Relaxed structures: Au(001) on N-ended Ta2N(0001) (ε-Fe2N structure)

The metal film is strained to fit the substrate, and the learned potential PET-MAD placed it. DFT then relaxed the substrate's upper half and the film's two nearest planes, with the rest of the film rigid.

The strained film alone (60 Au atoms), relaxed in r2SCAN+rVV10:
60
Lattice="0 9.1434 0 -13.1973 -4.5717 0 0 0 27.8689" pbc="T T F"
Au -10.308 0.333 15.536
Au -0.067 -0.01 15.596
Au -8.006 1.835 15.604
Au -12.432 1.999 15.617
Au -5.393 2.618 15.606
Au -0.764 2.594 15.619
Au -3.045 4.056 15.588
Au -11.158 -2.443 15.928
Au -8.33 -1.554 15.893
Au -5.814 -0.257 15.888
Au -3.042 0.744 15.925
Au -10.195 3.829 15.925
Au -7.423 4.74 15.88
Au -4.912 6.085 15.886
Au -2.061 6.925 15.943
Au -3.996 -1.282 17.906
Au -9.243 5.814 17.948
Au -12.758 -1.36 18.03
Au -7.507 0.422 18.034
Au -10.966 2.115 18.018
Au -2.228 2.417 18.024
Au -5.688 4.113 18.031
Au -0.431 5.876 18.022
Au -6.614 6.834 18.013
Au -10.105 -0.61 18.083
Au -1.361 -0.426 18.07
Au -4.842 1.395 18.08
Au -8.357 3.138 18.069
Au -11.882 4.933 18.052
Au -3.093 5.156 18.079
Au -11.003 -2.308 20.16
Au -8.364 -1.394 20.16
Au -5.724 -0.48 20.16
Au -11.883 0.434 20.16
Au -3.085 0.434 20.16
Au -9.243 1.349 20.16
Au -0.445 1.349 20.16
Au -6.604 2.263 20.16
Au -12.763 3.177 20.16
Au -3.964 3.177 20.16
Au -10.123 4.092 20.16
Au -1.325 4.092 20.16
Au -7.484 5.006 20.16
Au -4.844 5.921 20.16
Au -2.205 6.835 20.16
Au -12.763 -1.394 22.21
Au -10.123 -0.48 22.21
Au -7.484 0.435 22.21
Au -4.844 1.349 22.21
Au -11.003 2.263 22.21
Au -2.205 2.263 22.21
Au -8.364 3.178 22.21
Au -5.724 4.092 22.21
Au -11.883 5.006 22.21
Au -3.085 5.006 22.21
Au -9.243 5.921 22.21
Au -0.445 5.921 22.21
Au -6.604 6.835 22.21
Au -3.964 7.749 22.21
Au -1.325 8.664 22.21

The substrate's slab alone (30 N and 60 Ta atoms), relaxed in r2SCAN+rVV10:
90
Lattice="0 9.1434 0 -13.1973 -4.5717 0 0 0 27.8689" pbc="T T F"
Ta -8.837 -2.977 5.501
Ta -11.475 -1.594 5.5
Ta -6.196 -1.594 5.5
Ta -8.715 -0.001 5.504
Ta -3.436 -0.001 5.504
Ta -11.476 1.595 5.501
Ta -6.197 1.595 5.501
Ta -0.919 1.595 5.501
Ta -8.836 2.978 5.5
Ta -3.557 2.978 5.5
Ta -11.354 4.571 5.504
Ta -6.075 4.571 5.504
Ta -0.796 4.571 5.504
Ta -3.558 6.167 5.501
Ta -0.917 7.549 5.5
N -10.557 0 6.625
N -5.278 0 6.625
N 0.001 0 6.625
N -7.918 4.572 6.625
N -2.639 4.572 6.625
Ta -12.324 -3.058 7.87
Ta -9.684 -1.513 7.87
Ta -4.405 -1.513 7.87
Ta -12.306 0 7.868
Ta -7.027 0 7.868
Ta -1.748 0 7.868
Ta -9.684 1.513 7.87
Ta -4.405 1.514 7.87
Ta -12.324 3.058 7.87
Ta -7.045 3.058 7.87
Ta -1.766 3.058 7.87
Ta -9.666 4.572 7.868
Ta -4.387 4.572 7.868
Ta -7.045 6.085 7.87
Ta -1.766 6.085 7.87
N -10.558 -3.048 9.115
N -7.918 -1.524 9.115
N -7.919 1.524 9.115
N -2.639 1.524 9.115
N -10.558 3.048 9.115
N -5.279 3.048 9.115
N 0 3.048 9.115
N -5.279 6.096 9.115
N 0 6.096 9.115
N -2.639 7.619 9.115
Ta -8.803 -3.04 10.377
Ta -11.443 -1.531 10.377
Ta -6.164 -1.531 10.377
Ta -8.788 0 10.378
Ta -3.509 0 10.378
Ta -11.443 1.531 10.377
Ta -6.164 1.531 10.377
Ta -0.885 1.531 10.377
Ta -8.803 3.04 10.377
Ta -3.524 3.04 10.377
Ta -11.427 4.572 10.378
Ta -6.148 4.572 10.378
Ta -0.869 4.572 10.378
Ta -3.524 6.103 10.377
Ta -0.885 7.612 10.377
N -10.558 -0.001 11.552
N -5.279 -0.001 11.552
N 0 -0.001 11.552
N -7.918 4.571 11.552
N -2.639 4.571 11.552
Ta -12.296 -3.01 12.805
Ta -9.656 -1.564 12.804
Ta -12.363 0 12.804
Ta -7.084 0 12.804
Ta -1.805 0 12.804
Ta -9.656 1.562 12.805
Ta -4.377 1.562 12.805
Ta -12.295 3.008 12.804
Ta -7.016 3.008 12.804
Ta -1.737 3.008 12.804
Ta -9.724 4.572 12.804
Ta -4.445 4.571 12.804
Ta -7.017 6.134 12.805
Ta -1.738 6.134 12.805
Ta -4.377 7.579 12.804
N -10.559 -3.048 13.728
N -7.919 -1.524 13.728
N -7.92 1.524 13.728
N -2.64 1.524 13.728
N -10.558 3.048 13.728
N -5.279 3.048 13.728
N 0 3.048 13.728
N -5.28 6.095 13.728
N -0.001 6.095 13.728
N -2.64 7.619 13.728

The strained film alone (60 Au atoms), relaxed in r2SCAN+rVV10:
60
Lattice="0 9.1434 0 -13.1973 -4.5717 0 0 0 27.8689" pbc="T T F"
Au -11.322 -2.142 15.874
Au -8.682 -1.227 15.874
Au -6.043 -0.313 15.874
Au -12.202 0.601 15.874
Au -3.403 0.601 15.874
Au -9.562 1.516 15.874
Au -0.764 1.516 15.874
Au -6.923 2.43 15.874
Au -13.081 3.344 15.874
Au -4.283 3.344 15.874
Au -10.442 4.259 15.874
Au -1.644 4.259 15.874
Au -7.803 5.173 15.874
Au -5.163 6.087 15.874
Au -2.524 7.002 15.874
Au -12.201 -3.97 17.993
Au -9.562 -3.055 17.993
Au -6.922 -2.141 17.993
Au -13.081 -1.227 17.993
Au -4.283 -1.227 17.993
Au -10.442 -0.313 17.993
Au -1.643 -0.313 17.993
Au -7.802 0.602 17.993
Au -5.163 1.516 17.993
Au -11.322 2.43 17.993
Au -2.523 2.43 17.993
Au -8.682 3.345 17.993
Au -6.043 4.259 17.993
Au -3.403 5.173 17.993
Au -0.764 6.088 17.993
Au -11.318 -2.138 20.117
Au -8.679 -1.224 20.117
Au -6.039 -0.309 20.117
Au -12.198 0.605 20.117
Au -3.4 0.605 20.117
Au -9.559 1.519 20.117
Au -0.76 1.519 20.117
Au -6.919 2.434 20.117
Au -13.078 3.348 20.117
Au -4.28 3.348 20.117
Au -10.438 4.262 20.117
Au -1.64 4.262 20.117
Au -7.799 5.177 20.117
Au -5.16 6.091 20.117
Au -2.52 7.005 20.117
Au -12.198 -3.967 22.167
Au -9.559 -3.052 22.167
Au -6.919 -2.138 22.167
Au -13.078 -1.224 22.167
Au -4.28 -1.224 22.167
Au -10.438 -0.309 22.167
Au -1.64 -0.309 22.167
Au -7.799 0.605 22.167
Au -5.16 1.519 22.167
Au -11.318 2.434 22.167
Au -2.52 2.434 22.167
Au -8.679 3.348 22.167
Au -6.039 4.262 22.167
Au -3.4 5.177 22.167
Au -0.76 6.091 22.167
